Relaxed point defects in YSc3Ni4 (P21/m)

Each is one defect in a periodic cell, named by the atoms that it adds and removes. Nearby atoms may have rearranged, and its site needn't be the most stable one. Unless it was free, the lattice is the bulk crystal's, which may come from another functional.

One Y vacancy (Ni32Sc24Y7), relaxed in r2SCAN:
63
Lattice="6.5204 -8.2765 -0.0867 6.3504 0 10.1208 -12.7007 -16.553 -20.2416" pbc="T T T"
Ni -6.42 -21.797 -18.391
Sc -8.353 -19.622 -18.423
Sc -7.48 -17.611 -15.904
Ni -9.315 -15.552 -15.865
Ni -3.232 -21.775 -14.617
Sc -5.083 -19.697 -14.608
Ni -6.464 -17.575 -13.415
Sc -8.283 -15.553 -13.396
Sc -8.338 -11.436 -13.413
Sc -4.186 -17.724 -12.151
Ni -5.712 -15.514 -12.13
Y -0.797 -21.867 -10.889
Ni -2.826 -19.676 -10.879
Y -1.147 -17.479 -10.944
Ni -3.446 -15.511 -10.889
Ni -3.644 -17.514 -9.516
Ni -3.64 -13.517 -9.479
Y -5.183 -11.261 -9.444
Ni -4.969 -15.478 -8.922
Sc -2.201 -15.545 -8.292
Sc -2.055 -11.521 -8.278
Ni -0.25 -17.553 -8.226
Ni -0.259 -13.512 -8.214
Sc 2.142 -21.804 -6.982
Ni 0.288 -19.678 -6.954
Sc 2.174 -17.59 -6.919
Ni 0.198 -15.536 -6.936
Ni 0.265 -11.43 -6.926
Sc -1.137 -13.483 -5.77
Ni -2.97 -11.431 -5.789
Sc -1.108 -9.34 -5.828
Ni -2.928 -7.244 -5.796
Ni 3.191 -17.628 -4.5
Sc 1.295 -15.53 -4.485
Ni 3.15 -13.4 -4.508
Sc 1.249 -11.328 -4.506
Ni -0.089 -13.461 -3.35
Sc -2.054 -7.23 -3.354
Ni -0.178 -9.298 -3.32
Ni -0.155 -5.178 -3.304
Sc -1.984 -3.035 -3.274
Sc 2.174 -13.297 -2.035
Ni 0.327 -11.335 -2.034
Sc 2.216 -9.312 -1.981
Ni 0.378 -7.25 -2.032
Y 5.204 -13.558 -0.811
Ni 3.546 -7.274 -0.762
Ni 3.577 -11.334 -0.742
Y 5.655 -9.12 -0.629
Ni 3.143 -5.209 0.632
Ni 3.181 -9.297 0.654
Y 1.193 -7.263 0.711
Y 1.194 -3.272 0.692
Sc 4.365 -7.184 1.883
Sc 8.365 -9.245 3.046
Sc 8.512 -13.473 3.19
Ni 6.619 -7.261 3.157
Sc 5.232 -5.145 4.311
Ni 3.33 -3.059 4.312
Ni 9.443 -9.299 5.57
Sc 7.592 -7.263 5.637
Sc 8.547 -5.19 8.14
Ni 6.657 -3.132 8.136

One Sc vacancy (Ni32Sc23Y8), relaxed in r2SCAN:
63
Lattice="6.5204 -8.2765 -0.0867 6.3504 0 10.1208 -12.7007 -16.553 -20.2416" pbc="T T T"
Sc -8.316 -19.787 -18.365
Ni -6.458 -21.778 -18.329
Sc -7.533 -17.603 -15.906
Ni -9.299 -15.518 -15.94
Ni -3.23 -21.728 -14.554
Sc -5.096 -19.66 -14.574
Ni -6.497 -17.589 -13.458
Ni -6.497 -13.448 -13.458
Sc -8.378 -15.518 -13.439
Sc -8.382 -11.361 -13.388
Sc -4.252 -17.645 -12.106
Ni -5.92 -15.518 -12.126
Y -0.99 -21.784 -10.936
Y -1.092 -17.493 -10.925
Ni -2.866 -19.586 -10.837
Y -4.772 -15.518 -9.383
Y -5.167 -11.381 -9.379
Ni -2.95 -17.568 -9.008
Ni -2.95 -13.469 -9.008
Ni -0.487 -17.497 -8.208
Ni -0.487 -13.54 -8.208
Sc -1.965 -11.25 -8.245
Ni -1.988 -15.518 -8.039
Sc 2.203 -21.705 -6.882
Ni 0.282 -19.621 -6.901
Sc 2.093 -17.56 -6.913
Ni 0.167 -15.518 -6.89
Ni 0.282 -11.416 -6.901
Sc -1.183 -13.434 -5.785
Sc -1.091 -9.312 -5.771
Ni -2.966 -7.242 -5.791
Ni -2.991 -11.342 -5.74
Ni 3.125 -17.575 -4.451
Sc 1.256 -15.518 -4.476
Ni 3.125 -13.462 -4.451
Sc 1.255 -11.377 -4.453
Sc -1.962 -7.242 -3.435
Ni -0.151 -9.294 -3.303
Ni -0.151 -5.189 -3.303
Sc -2.031 -3.123 -3.267
Sc 2.099 -13.392 -1.985
Ni 0.311 -11.365 -1.992
Ni 0.355 -7.242 -1.978
Sc 2.132 -9.349 -1.918
Y 5.259 -13.544 -0.804
Y 5.361 -9.253 -0.816
Ni 3.385 -7.242 -0.778
Ni 3.484 -11.451 -0.716
Ni 3.036 -9.28 0.672
Ni 3.036 -5.204 0.672
Y 1.184 -3.103 0.742
Y 1.113 -7.242 0.786
Sc 4.396 -7.242 1.845
Ni 6.243 -9.259 1.913
Sc 8.443 -13.476 3.207
Sc 8.553 -9.332 3.239
Ni 6.719 -7.242 3.187
Sc 5.26 -5.172 4.35
Ni 3.359 -3.142 4.38
Ni 9.47 -9.308 5.687
Sc 7.665 -7.242 5.654
Ni 6.662 -3.119 8.129
Sc 8.482 -5.134 8.203

One Ni vacancy (Ni31Sc24Y8), relaxed in r2SCAN:
63
Lattice="6.5204 -8.2765 -0.0867 6.3504 0 10.1208 -12.7007 -16.553 -20.2416" pbc="T T T"
Sc -8.313 -19.641 -18.384
Ni -6.577 -21.733 -18.324
Sc -7.463 -17.598 -15.898
Ni -9.313 -15.518 -15.922
Ni -3.21 -21.728 -14.551
Sc -5.068 -19.646 -14.578
Sc -8.31 -15.518 -13.557
Ni -6.508 -17.574 -13.454
Ni -6.508 -13.463 -13.454
Sc -8.368 -11.396 -13.404
Sc -4.22 -17.586 -12.075
Ni -6.012 -15.518 -12.129
Y -1.044 -21.766 -10.94
Ni -2.891 -19.683 -10.901
Y -1.001 -17.574 -10.945
Ni -2.906 -15.518 -10.914
Ni -3.282 -17.591 -9.457
Ni -3.282 -13.446 -9.457
Y -5.168 -15.518 -9.361
Y -5.177 -11.393 -9.405
Sc -1.955 -15.518 -8.278
Sc -1.962 -11.396 -8.263
Ni -0.164 -17.572 -8.204
Ni -0.164 -13.465 -8.204
Sc 2.173 -21.715 -6.915
Ni 0.309 -19.657 -6.893
Sc 2.186 -17.586 -6.907
Ni 0.323 -15.518 -6.913
Sc -1.112 -13.439 -5.778
Ni -2.971 -11.389 -5.748
Sc -1.112 -9.332 -5.743
Ni -2.951 -7.242 -5.725
Sc 1.28 -15.518 -4.47
Sc 1.282 -11.391 -4.457
Ni 3.132 -17.591 -4.449
Ni 3.132 -13.446 -4.449
Ni -0.129 -9.321 -3.329
Sc -2.023 -7.242 -3.296
Sc -2.017 -3.088 -3.284
Sc 2.131 -13.451 -1.954
Ni 0.341 -11.404 -2.017
Sc 2.103 -9.347 -1.967
Ni 0.364 -7.242 -2.045
Y 5.35 -13.463 -0.824
Ni 3.459 -11.354 -0.78
Y 5.307 -9.271 -0.819
Y 1.299 -7.242 0.697
Y 1.173 -3.091 0.716
Ni 3.09 -9.354 0.774
Ni 3.09 -5.13 0.774
Ni 6.124 -9.304 1.917
Sc 4.37 -7.242 1.957
Sc 8.536 -13.451 3.214
Ni 6.66 -11.38 3.228
Sc 8.524 -9.322 3.206
Ni 6.646 -7.242 3.257
Sc 5.238 -5.152 4.378
Ni 3.379 -3.095 4.373
Ni 9.491 -9.309 5.69
Sc 7.644 -7.242 5.658
Ni 6.221 -5.162 6.792
Ni 6.692 -3.08 8.104
Sc 8.453 -5.137 8.154
